Relaxed crystal structures

CaSc4Rh5 (P4/mmm), relaxed in r2SCAN:
{"group": "P4/mmm", "cell": {"a": 3.229, "c": 16.441}, "sites": [["Ca", "1a", 0, 0, 0], ["Sc", "2g", 0, 0, 0.2059], ["Sc", "2g", 0, 0, 0.4021], ["Rh", "1d", 0.5, 0.5, 0.5], ["Rh", "2h", 0.5, 0.5, 0.1189], ["Rh", "2h", 0.5, 0.5, 0.3074]]}

Rh4GaSi3 (R3), relaxed in r2SCAN:
{"group": "R3", "cell": {"a": 6.651, "c": 8.276}, "sites": [["Rh", "3a", 0, 0, 0], ["Rh", "9b", 0.0158, 0.7556, 0.4687], ["Ga", "3a", 0, 0, 0.6952], ["Si", "9b", 0.1049, 0.3916, 0.9063]]}

Rh4Ga3Si (R3), relaxed in r2SCAN:
{"group": "R3", "cell": {"a": 6.839, "c": 8.157}, "sites": [["Rh", "3a", 0, 0, 0], ["Rh", "9b", 0.0266, 0.7679, 0.4914], ["Si", "3a", 0, 0, 0.7055], ["Ga", "9b", 0.1097, 0.3982, 0.9176]]}

Ce4Rh4Si3 (C2/c), relaxed in r2SCAN:
{"group": "C2/c", "cell": {"a": 20.477, "b": 5.753, "c": 7.945, "beta": 111.32}, "sites": [["Ce", "8f", 0.0652, 0.1453, 0.1698], ["Ce", "8f", 0.1707, 0.387, 0.903], ["Rh", "8f", 0.0621, 0.3628, 0.5213], ["Rh", "8f", 0.2178, 0.145, 0.3208], ["Si", "4e", 0, 0.6337, 0.25], ["Si", "8f", 0.1741, 0.1208, 0.5678]]}

Rh4GaSi3 (Pm), relaxed in r2SCAN:
{"group": "Pm", "cell": {"a": 5.679, "b": 2.995, "c": 6.505, "beta": 89.64}, "sites": [["Rh", "1a", 0.003, 0, 0.203], ["Rh", "1b", 0.5044, 0.5, 0.7151], ["Rh", "1b", 0.9915, 0.5, 0.8113], ["Rh", "1a", 0.5119, 0, 0.2924], ["Ga", "1a", 0.194, 0, 0.5551], ["Si", "1b", 0.3126, 0.5, 0.0566], ["Si", "1b", 0.8102, 0.5, 0.4532], ["Si", "1a", 0.6902, 0, 0.9499]]}
